Relaxed structures from a DFT study of C on N's site at the intrinsic stacking fault on (111) in BN (F-43m)

They can include metastable forms and reference structures, such as a clean host or a free molecule. Learned potentials proposed many of the starting structures, and made any amorphous part.

A guest at one site (B132CN131, charge -1), relaxed in r2SCAN:
264
Lattice="7.6573 -4.4209 0 0 8.8419 0 0 0 22.9619" pbc="T T T"
N 3.83 -2.211 1.548
N 6.382 -2.211 1.548
N 0.001 0 1.548
N 2.553 0 1.548
N 5.106 0 1.548
N 1.277 2.21 1.548
N 3.83 2.21 1.548
N 6.382 2.21 1.548
N 0.001 4.421 1.548
N 2.554 4.421 1.548
N 5.106 4.421 1.548
N 1.277 6.631 1.548
B 5.106 -2.948 2.07
B 1.277 -0.737 2.07
B 3.83 -0.737 2.07
B 6.382 -0.737 2.07
B 0.001 1.473 2.07
B 2.553 1.473 2.07
B 5.106 1.473 2.07
B 1.277 3.684 2.07
B 3.83 3.684 2.07
B 6.382 3.684 2.07
B 0.001 5.894 2.07
B 2.554 5.894 2.07
N 5.106 -2.947 3.629
N 1.277 -0.737 3.629
N 3.829 -0.737 3.629
N 6.382 -0.737 3.629
N 0.001 1.473 3.629
N 2.554 1.473 3.629
N 5.106 1.473 3.629
N 1.277 3.684 3.629
N 3.83 3.684 3.629
N 6.382 3.684 3.629
N 0.001 5.894 3.629
N 2.553 5.894 3.629
B 6.382 -3.684 4.154
B 2.553 -1.474 4.154
B 5.105 -1.474 4.154
B 1.277 0.737 4.155
B 3.83 0.737 4.154
B 6.382 0.737 4.155
B 0.001 2.947 4.154
B 2.554 2.947 4.154
B 5.107 2.947 4.154
B 1.277 5.157 4.154
B 3.83 5.157 4.155
B 0.001 7.368 4.154
N 6.382 -3.684 5.71
N 2.553 -1.474 5.71
N 5.105 -1.473 5.71
N 1.277 0.737 5.711
N 3.83 0.737 5.71
N 6.382 0.737 5.711
N 0.001 2.947 5.71
N 2.554 2.947 5.71
N 5.107 2.948 5.71
N 1.277 5.156 5.71
N 3.83 5.157 5.711
N 0.001 7.368 5.71
B 3.829 -2.21 6.238
B 6.38 -2.21 6.237
B 0.001 0 6.239
B 2.553 0 6.239
B 5.105 0 6.238
B 1.277 2.21 6.239
B 3.831 2.211 6.237
B 6.383 2.211 6.238
B 0.001 4.42 6.238
B 2.554 4.42 6.238
B 5.107 4.421 6.238
B 1.277 6.629 6.237
N 3.828 -2.211 7.792
N 6.378 -2.208 7.787
N 0 -0.001 7.79
N 2.554 -0.001 7.79
N 5.105 0.001 7.792
N 1.277 2.211 7.79
N 3.834 2.212 7.787
N 6.384 2.21 7.792
N 0 4.419 7.792
N 2.554 4.419 7.792
N 5.107 4.422 7.792
N 1.277 6.627 7.787
B 5.105 -2.946 8.319
B 7.655 -2.945 8.321
B 3.827 -0.736 8.321
B 6.38 -0.737 8.319
B 2.557 1.476 8.321
B 5.107 1.475 8.319
B 1.277 3.681 8.321
B 3.832 3.684 8.319
B 6.385 3.685 8.321
B 0.002 5.893 8.319
B 2.553 5.893 8.319
B 1.277 8.1 8.321
N 5.103 -2.946 9.873
N 7.648 -2.942 9.858
N 3.828 -0.736 9.875
N 6.379 -0.735 9.873
N 2.564 1.479 9.858
N 5.109 1.475 9.873
N 1.277 3.682 9.875
N 3.833 3.686 9.873
N 6.384 3.685 9.875
N 0.001 5.891 9.873
N 2.553 5.891 9.873
N 1.277 8.093 9.858
B 6.386 -3.679 10.407
B 5.103 -1.472 10.404
B 7.656 -1.48 10.407
B 1.277 0.737 10.416
B 3.826 0.741 10.407
B 6.382 0.737 10.403
B 2.556 2.941 10.407
B 5.109 2.949 10.404
B 1.277 5.154 10.404
B 3.83 5.157 10.403
B 0.007 7.369 10.407
B 2.547 7.369 10.407
N 5.106 -1.474 11.976
N 7.647 -1.458 11.976
C 1.277 0.737 11.98
N 3.849 0.738 11.976
N 6.382 0.737 11.976
N 5.106 2.947 11.976
N 7.65 2.929 11.976
N 2.565 2.963 11.976
N 1.277 5.158 11.976
N 3.83 5.157 11.976
N 6.362 5.159 11.976
N 2.562 7.35 11.976
B 1.277 -0.725 12.503
B 3.825 -0.734 12.497
B 6.384 -0.735 12.499
B 0.011 1.468 12.503
B 2.543 1.468 12.503
B 5.107 1.471 12.499
B 7.656 1.474 12.499
B 1.277 3.678 12.497
B 3.828 3.686 12.499
B 6.387 3.687 12.497
B 2.556 5.895 12.499
B 5.105 5.892 12.499
N 5.103 -2.946 14.083
N 7.65 -2.942 14.102
N 3.827 -0.736 14.083
N 6.38 -0.736 14.083
N 2.562 1.478 14.102
N 5.108 1.475 14.083
N 1.277 3.681 14.083
N 3.832 3.685 14.083
N 6.385 3.685 14.083
N 0.001 5.892 14.083
N 2.554 5.892 14.083
N 1.277 8.095 14.102
B 6.385 -3.68 14.602
B 5.103 -1.472 14.598
B 7.656 -1.479 14.602
B 1.277 0.737 14.597
B 3.827 0.741 14.602
B 6.382 0.737 14.6
B 2.556 2.942 14.602
B 5.109 2.949 14.598
B 1.277 5.154 14.598
B 3.83 5.157 14.6
B 0.006 7.368 14.602
B 2.548 7.368 14.602
N 2.555 -1.475 16.177
N 5.106 -1.474 16.173
N 1.277 0.737 16.179
N 3.832 0.736 16.177
N 6.382 0.737 16.173
N 0.001 2.949 16.177
N 2.554 2.949 16.177
N 5.106 2.947 16.173
N 1.277 5.157 16.173
N 3.83 5.158 16.173
N 6.38 5.157 16.177
N -0.001 7.366 16.177
B 3.83 -2.211 16.688
B 6.382 -2.211 16.688
B 0.002 0 16.688
B 2.553 0 16.688
B 5.106 0 16.688
B 1.277 2.209 16.688
B 3.83 2.21 16.687
B 6.382 2.21 16.688
B 0.001 4.421 16.688
B 2.553 4.421 16.688
B 5.106 4.421 16.688
B 1.277 6.631 16.687
N 3.83 -2.211 18.26
N 6.382 -2.211 18.26
N 0.001 -0.001 18.261
N 2.554 -0.001 18.261
N 5.106 -0.001 18.26
N 1.277 2.211 18.261
N 3.83 2.21 18.26
N 6.382 2.21 18.26
N 0.001 4.421 18.26
N 2.553 4.421 18.26
N 5.105 4.42 18.26
N 1.277 6.631 18.26
B 5.106 -2.948 18.775
B 1.277 -0.737 18.775
B 3.83 -0.737 18.775
B 6.382 -0.737 18.775
B 0.001 1.473 18.775
B 2.553 1.473 18.775
B 5.106 1.473 18.775
B 1.277 3.684 18.775
B 3.83 3.684 18.775
B 6.382 3.684 18.775
B 0.001 5.894 18.775
B 2.554 5.894 18.775
N 5.106 -2.948 20.344
N 1.277 -0.737 20.344
N 3.83 -0.737 20.344
N 6.382 -0.737 20.344
N 0.001 1.473 20.344
N 2.554 1.473 20.344
N 5.106 1.473 20.344
N 1.277 3.684 20.344
N 3.83 3.684 20.344
N 6.382 3.684 20.344
N 0.001 5.894 20.344
N 2.554 5.894 20.344
B 6.382 -3.684 20.862
B 2.554 -1.474 20.862
B 5.106 -1.474 20.862
B 1.277 0.737 20.862
B 3.83 0.736 20.862
B 6.382 0.737 20.862
B 0.001 2.947 20.862
B 2.553 2.947 20.862
B 5.106 2.947 20.862
B 1.277 5.158 20.862
B 3.83 5.157 20.862
B 0.001 7.368 20.862
N 6.382 -3.684 22.427
N 2.554 -1.474 22.427
N 5.106 -1.474 22.427
N 1.277 0.737 22.427
N 3.83 0.737 22.427
N 6.382 0.737 22.427
N 0.001 2.947 22.427
N 2.553 2.947 22.427
N 5.106 2.947 22.427
N 1.277 5.158 22.427
N 3.83 5.157 22.427
N 0.001 7.368 22.427
B 3.83 -2.211 22.947
B 6.382 -2.211 22.947
B 0.001 0 22.947
B 2.553 0 22.947
B 5.106 0 22.947
B 1.277 2.21 22.947
B 3.83 2.21 22.947
B 6.382 2.21 22.947
B 0.001 4.421 22.947
B 2.553 4.421 22.947
B 5.106 4.421 22.947
B 1.277 6.631 22.947

A guest at one site (B132CN131, charge -1), relaxed in r2SCAN:
264
Lattice="7.6573 -4.4209 0 0 8.8419 0 0 0 22.9619" pbc="T T T"
N 3.829 -2.211 1.549
N 6.382 -2.211 1.549
N 0.001 -0.001 1.549
N 2.553 -0.001 1.549
N 5.106 -0.001 1.549
N 1.277 2.21 1.549
N 3.829 2.21 1.549
N 6.382 2.21 1.549
N 0.001 4.42 1.549
N 2.553 4.42 1.549
N 5.105 4.42 1.549
N 1.277 6.631 1.549
B 5.105 -2.948 2.069
B 1.277 -0.737 2.069
B 3.829 -0.737 2.069
B 6.382 -0.737 2.069
B 0.001 1.473 2.069
B 2.553 1.473 2.069
B 5.105 1.473 2.069
B 1.277 3.683 2.069
B 3.829 3.683 2.069
B 6.382 3.683 2.069
B 0.001 5.894 2.069
B 2.553 5.894 2.069
N 5.105 -2.948 3.631
N 1.277 -0.737 3.631
N 3.829 -0.737 3.631
N 6.382 -0.737 3.631
N 0.001 1.473 3.631
N 2.553 1.473 3.632
N 5.105 1.473 3.631
N 1.277 3.683 3.631
N 3.829 3.683 3.631
N 6.382 3.683 3.631
N 0.001 5.894 3.631
N 2.553 5.894 3.631
B 6.382 -3.685 4.154
B 2.553 -1.474 4.154
B 5.105 -1.474 4.154
B 1.277 0.736 4.154
B 3.829 0.736 4.154
B 6.382 0.736 4.154
B 0.001 2.947 4.154
B 2.553 2.947 4.154
B 5.105 2.947 4.154
B 1.277 5.157 4.154
B 3.829 5.157 4.154
B 0.001 7.368 4.154
N 6.382 -3.685 5.713
N 2.553 -1.474 5.713
N 5.105 -1.474 5.713
N 1.277 0.736 5.713
N 3.829 0.736 5.713
N 6.382 0.736 5.713
N 0 2.947 5.713
N 2.553 2.947 5.713
N 5.106 2.947 5.713
N 1.277 5.157 5.713
N 3.829 5.157 5.713
N 0.001 7.368 5.713
B 3.829 -2.211 6.238
B 6.381 -2.211 6.238
B 0.001 -0.001 6.238
B 2.553 -0.001 6.238
B 5.105 -0.001 6.238
B 1.277 2.21 6.239
B 3.829 2.21 6.239
B 6.382 2.21 6.238
B 0 4.42 6.238
B 2.553 4.42 6.238
B 5.106 4.42 6.238
B 1.277 6.63 6.238
N 6.381 -2.211 7.793
N 0.001 -0.001 7.794
N 2.553 -0.001 7.794
N 5.105 -0.001 7.794
N 1.276 2.21 7.794
N 3.83 2.21 7.794
N 6.382 2.21 7.793
N 0 4.421 7.793
N 2.553 4.42 7.794
N 5.106 4.421 7.793
N 1.277 6.63 7.793
N 3.829 6.63 7.793
B 5.105 -2.948 8.321
B 3.829 -0.738 8.321
B 6.381 -0.737 8.321
B 0 1.474 8.321
B 2.553 1.473 8.324
B 5.106 1.474 8.321
B 1.276 3.684 8.321
B 3.83 3.684 8.321
B 6.382 3.684 8.321
B 0.001 5.894 8.321
B 2.553 5.894 8.321
B 1.277 8.104 8.321
N 5.105 -2.948 9.874
N 7.655 -2.947 9.872
N 3.83 -0.74 9.872
N 6.381 -0.737 9.875
N 2.553 1.473 9.874
N 5.108 1.474 9.872
N 1.275 3.685 9.872
N 3.831 3.685 9.872
N 6.382 3.683 9.875
N 0.001 5.894 9.875
N 2.553 5.894 9.875
N 1.276 8.102 9.872
B 6.381 -3.685 10.408
B 2.553 -1.473 10.408
B 5.105 -1.475 10.408
B 1.274 0.734 10.409
B 3.832 0.734 10.409
B 6.382 0.736 10.408
B 0.001 2.946 10.409
B 5.105 2.946 10.408
B 2.553 2.95 10.409
B 1.277 5.157 10.408
B 3.829 5.157 10.408
B 0.001 7.367 10.408
N 2.553 -1.473 11.974
N 5.108 -1.476 11.973
N 1.266 0.73 11.958
N 3.839 0.73 11.958
N 6.385 0.735 11.973
N 0.002 2.946 11.974
N 5.104 2.946 11.974
N 7.655 2.945 11.973
N 2.553 2.958 11.958
N 1.276 5.161 11.973
N 3.83 5.16 11.973
N 6.378 5.156 11.973
B 5.105 -2.948 12.507
B 1.275 -0.732 12.511
B 3.831 -0.732 12.511
B 6.384 -0.739 12.507
B 0.005 1.468 12.511
B 2.553 1.473 12.521
B 5.101 1.468 12.511
B 1.283 3.682 12.511
B 3.823 3.682 12.51
B 6.379 3.682 12.507
B 0 5.894 12.507
B 2.553 5.897 12.507
N 5.105 -2.948 14.079
N 7.638 -2.95 14.079
N 3.84 -0.753 14.079
N 6.381 -0.737 14.078
C 2.553 1.473 14.084
N 5.125 1.471 14.079
N 1.268 3.701 14.079
N 3.837 3.701 14.079
N 6.382 3.684 14.078
N 0.001 5.894 14.08
N 2.553 5.893 14.078
N 1.266 8.088 14.079
B 6.382 -3.682 14.598
B 2.553 -1.469 14.595
B 5.104 -1.476 14.598
B 1.287 0.742 14.602
B 3.819 0.742 14.602
B 6.382 0.739 14.598
B 0.005 2.944 14.595
B 2.553 2.935 14.602
B 5.101 2.944 14.595
B 1.275 5.156 14.598
B 3.831 5.156 14.597
B 0.003 7.366 14.598
N 2.553 -1.473 16.168
N 5.107 -1.475 16.17
N 1.267 0.73 16.188
N 3.839 0.73 16.188
N 6.383 0.735 16.17
N 0.001 2.946 16.168
N 5.105 2.946 16.168
N 7.656 2.946 16.17
N 2.553 2.958 16.188
N 1.277 5.159 16.17
N 3.829 5.159 16.17
N 6.38 5.156 16.17
B 3.829 -2.21 16.682
B 6.383 -2.211 16.682
B 0.003 0.001 16.688
B 2.553 0.005 16.683
B 5.103 0.001 16.688
B 1.281 2.207 16.683
B 3.825 2.207 16.683
B 6.38 2.21 16.682
B 0.001 4.42 16.682
B 2.553 4.418 16.688
B 5.105 4.419 16.682
B 1.277 6.632 16.682
N 3.829 -2.21 18.257
N 6.382 -2.212 18.257
N 2.553 -0.002 18.262
N 5.109 -0.003 18.263
N 1.276 2.21 18.262
N 3.83 2.21 18.262
N 6.381 2.209 18.257
N 0.001 4.42 18.257
N 2.553 4.424 18.263
N 5.105 4.42 18.257
N 7.654 4.418 18.263
N 1.277 6.631 18.257
B 5.105 -2.948 18.77
B 1.277 -0.737 18.773
B 3.829 -0.737 18.773
B 6.383 -0.738 18.773
B 0.001 1.473 18.773
B 2.553 1.473 18.773
B 5.105 1.473 18.773
B 1.277 3.683 18.773
B 3.829 3.683 18.773
B 6.381 3.683 18.772
B 0.001 5.894 18.77
B 2.553 5.895 18.773
N 5.105 -2.948 20.343
N 1.276 -0.738 20.345
N 3.83 -0.738 20.345
N 6.383 -0.738 20.345
N 0 1.473 20.345
N 2.553 1.473 20.345
N 5.106 1.473 20.345
N 1.277 3.684 20.345
N 3.829 3.684 20.345
N 6.381 3.683 20.345
N 0.001 5.894 20.343
N 2.553 5.895 20.345
B 6.381 -3.685 20.859
B 2.553 -1.474 20.86
B 5.106 -1.474 20.859
B 1.277 0.736 20.86
B 3.829 0.736 20.86
B 6.382 0.736 20.859
B 0.001 2.946 20.86
B 2.553 2.947 20.86
B 5.105 2.947 20.86
B 1.277 5.157 20.859
B 3.829 5.157 20.859
B 0 7.368 20.859
N 6.381 -3.685 22.428
N 2.553 -1.474 22.429
N 5.106 -1.474 22.428
N 1.277 0.736 22.428
N 3.829 0.736 22.428
N 6.382 0.736 22.428
N 0.001 2.947 22.429
N 2.553 2.947 22.429
N 5.105 2.947 22.429
N 1.277 5.157 22.428
N 3.829 5.157 22.428
N 0 7.367 22.428
B 3.829 -2.211 22.946
B 6.382 -2.211 22.946
B 0.001 -0.001 22.946
B 2.553 -0.001 22.946
B 5.106 -0.001 22.946
B 1.277 2.21 22.946
B 3.829 2.21 22.946
B 6.382 2.21 22.946
B 0.001 4.42 22.946
B 2.553 4.42 22.946
B 5.105 4.42 22.946
B 1.277 6.631 22.946

A guest at one site (B132CN131, charge -1), relaxed in r2SCAN:
264
Lattice="7.6573 -4.4209 0 0 8.8419 0 0 0 22.9619" pbc="T T T"
N 3.829 -2.211 1.546
N 6.381 -2.21 1.546
N 0.001 0 1.545
N 2.553 0 1.546
N 5.105 0 1.545
N 1.277 2.21 1.546
N 3.829 2.21 1.546
N 6.382 2.211 1.546
N 0 4.421 1.546
N 2.553 4.421 1.545
N 5.105 4.421 1.546
N 1.277 6.631 1.546
B 5.105 -2.947 2.071
B 1.277 -0.737 2.071
B 3.829 -0.737 2.071
B 6.381 -0.737 2.07
B 0 1.474 2.071
B 2.553 1.474 2.071
B 5.105 1.474 2.071
B 1.276 3.684 2.071
B 3.829 3.684 2.071
B 6.382 3.684 2.07
B 0 5.895 2.071
B 2.553 5.894 2.07
N 5.105 -2.947 3.627
N 1.277 -0.737 3.626
N 3.829 -0.737 3.626
N 6.38 -0.736 3.626
N 0 1.474 3.626
N 2.553 1.474 3.627
N 5.105 1.474 3.626
N 1.276 3.684 3.626
N 3.829 3.684 3.626
N 6.383 3.685 3.626
N 0 5.895 3.627
N 2.553 5.893 3.626
B 6.382 -3.684 4.154
B 5.104 -1.473 4.154
B 7.656 -1.473 4.153
B 1.277 0.737 4.155
B 3.829 0.737 4.155
B 6.381 0.737 4.154
B 2.553 2.947 4.155
B 5.107 2.948 4.153
B 1.276 5.157 4.154
B 3.829 5.157 4.154
B 0.001 7.369 4.154
B 2.553 7.366 4.153
N 6.382 -3.683 5.708
N 5.104 -1.473 5.708
N 7.654 -1.471 5.703
N 1.276 0.736 5.707
N 3.83 0.736 5.707
N 6.38 0.738 5.708
N 2.553 2.948 5.707
N 5.109 2.949 5.703
N 1.276 5.156 5.708
N 3.83 5.156 5.708
N 0.002 7.368 5.708
N 2.553 7.364 5.703
B 6.38 -2.209 6.236
B 0.003 0.001 6.238
B 2.553 -0.005 6.238
B 5.103 0.001 6.238
B 7.656 0 6.236
B 1.273 2.213 6.238
B 3.833 2.213 6.238
B 6.382 2.212 6.236
B 2.553 4.418 6.238
B 5.107 4.421 6.236
B 1.278 6.63 6.236
B 3.828 6.63 6.236
N 6.378 -2.208 7.789
N 0.002 0.001 7.792
N 2.553 -0.013 7.776
N 5.103 0.001 7.792
N 7.654 0.002 7.789
N 1.266 2.217 7.776
N 3.84 2.217 7.776
N 6.385 2.212 7.789
N 2.553 4.419 7.792
N 5.109 4.423 7.789
N 1.277 6.627 7.789
N 3.829 6.627 7.789
B 5.105 -2.947 8.315
B 1.282 -0.736 8.319
B 3.823 -0.736 8.319
B 6.378 -0.735 8.316
B 0.004 1.478 8.319
B 2.553 1.474 8.327
B 5.101 1.478 8.319
B 1.275 3.678 8.319
B 3.831 3.678 8.319
B 6.385 3.686 8.316
B 0 5.895 8.315
B 2.553 5.891 8.316
N 5.105 -2.947 9.875
N 7.638 -2.946 9.876
N 3.838 -0.754 9.876
N 6.38 -0.736 9.876
C 2.553 1.474 9.877
N 5.125 1.474 9.876
N 1.266 3.701 9.876
N 3.84 3.701 9.876
N 6.383 3.685 9.876
N 0 5.895 9.875
N 2.553 5.892 9.876
N 1.267 8.088 9.876
B 6.381 -3.681 10.395
B 2.553 -1.47 10.395
B 5.102 -1.476 10.395
B 1.286 0.742 10.396
B 3.82 0.742 10.395
B 6.382 0.74 10.395
B 0.003 2.946 10.395
B 2.553 2.936 10.396
B 5.102 2.946 10.395
B 1.274 5.156 10.395
B 3.832 5.156 10.395
B 0.003 7.366 10.395
N 2.553 -1.471 11.981
N 5.107 -1.475 11.981
N 1.268 0.732 11.998
N 3.838 0.732 11.998
N 6.384 0.736 11.981
N 0.002 2.946 11.981
N 5.103 2.946 11.981
N 7.656 2.946 11.981
N 2.553 2.957 11.998
N 1.276 5.16 11.981
N 3.829 5.16 11.981
N 6.379 5.157 11.981
B 5.105 -2.947 12.501
B 1.274 -0.732 12.504
B 3.831 -0.732 12.504
B 6.384 -0.738 12.5
B 0.004 1.469 12.504
B 2.553 1.474 12.497
B 5.102 1.469 12.504
B 1.282 3.683 12.504
B 3.823 3.683 12.504
B 6.379 3.683 12.5
B 0 5.895 12.501
B 2.553 5.898 12.5
N 5.105 -2.947 14.087
N 7.656 -2.946 14.091
N 3.829 -0.739 14.091
N 6.381 -0.737 14.087
N 2.553 1.474 14.093
N 5.107 1.475 14.091
N 1.275 3.685 14.091
N 3.831 3.685 14.091
N 6.382 3.684 14.087
N 0 5.895 14.087
N 2.553 5.894 14.087
N 1.277 8.103 14.091
B 6.382 -3.684 14.604
B 2.553 -1.474 14.605
B 5.105 -1.474 14.604
B 1.278 0.737 14.605
B 3.828 0.737 14.605
B 6.381 0.737 14.604
B 0 2.948 14.605
B 2.553 2.946 14.605
B 5.106 2.948 14.605
B 1.276 5.157 14.604
B 3.829 5.157 14.604
B 0.001 7.368 14.604
N 6.381 -3.684 16.176
N 2.553 -1.474 16.176
N 5.106 -1.474 16.176
N 1.276 0.737 16.177
N 3.829 0.737 16.177
N 6.382 0.737 16.176
N 0 2.947 16.176
N 2.553 2.948 16.177
N 5.106 2.947 16.176
N 1.277 5.158 16.176
N 3.829 5.158 16.176
N 0 7.368 16.176
B 3.829 -2.21 16.691
B 6.381 -2.211 16.691
B 0 0 16.691
B 2.553 0 16.691
B 5.105 0 16.691
B 1.277 2.21 16.691
B 3.829 2.21 16.691
B 6.381 2.21 16.691
B 0 4.421 16.691
B 2.553 4.421 16.691
B 5.105 4.421 16.691
B 1.277 6.631 16.691
N 3.829 -2.21 18.26
N 6.381 -2.211 18.26
N 0 0 18.26
N 2.553 0 18.261
N 5.105 0 18.26
N 1.276 2.21 18.261
N 3.829 2.21 18.261
N 6.381 2.21 18.26
N 0 4.421 18.26
N 2.553 4.421 18.26
N 5.105 4.421 18.26
N 1.276 6.631 18.26
B 5.105 -2.947 18.778
B 1.277 -0.737 18.778
B 3.829 -0.737 18.778
B 6.381 -0.737 18.778
B 0 1.474 18.778
B 2.553 1.474 18.778
B 5.105 1.474 18.778
B 1.277 3.684 18.778
B 3.829 3.684 18.778
B 6.381 3.684 18.778
B 0 5.895 18.778
B 2.553 5.895 18.778
N 5.105 -2.947 20.344
N 1.277 -0.737 20.344
N 3.829 -0.737 20.344
N 6.381 -0.737 20.344
N 0 1.474 20.344
N 2.553 1.474 20.344
N 5.105 1.474 20.344
N 1.277 3.684 20.344
N 3.829 3.684 20.344
N 6.381 3.684 20.344
N 0 5.895 20.344
N 2.553 5.895 20.344
B 6.381 -3.684 20.864
B 2.553 -1.474 20.864
B 5.105 -1.474 20.864
B 1.277 0.737 20.864
B 3.829 0.737 20.864
B 6.381 0.737 20.864
B 0 2.947 20.864
B 2.553 2.947 20.864
B 5.105 2.947 20.864
B 1.277 5.158 20.864
B 3.829 5.158 20.864
B 0 7.368 20.864
N 6.381 -3.684 22.426
N 2.553 -1.474 22.426
N 5.105 -1.474 22.426
N 1.277 0.737 22.426
N 3.829 0.737 22.426
N 6.381 0.737 22.426
N 0 2.947 22.426
N 2.553 2.947 22.426
N 5.105 2.947 22.426
N 1.277 5.158 22.426
N 3.829 5.158 22.426
N 0 7.368 22.426
B 3.829 -2.211 22.948
B 6.381 -2.211 22.948
B 0 0 22.948
B 2.553 0 22.948
B 5.105 0 22.948
B 1.277 2.21 22.948
B 3.829 2.21 22.948
B 6.381 2.21 22.948
B 0 4.421 22.948
B 2.553 4.421 22.948
B 5.105 4.421 22.948
B 1.277 6.631 22.948
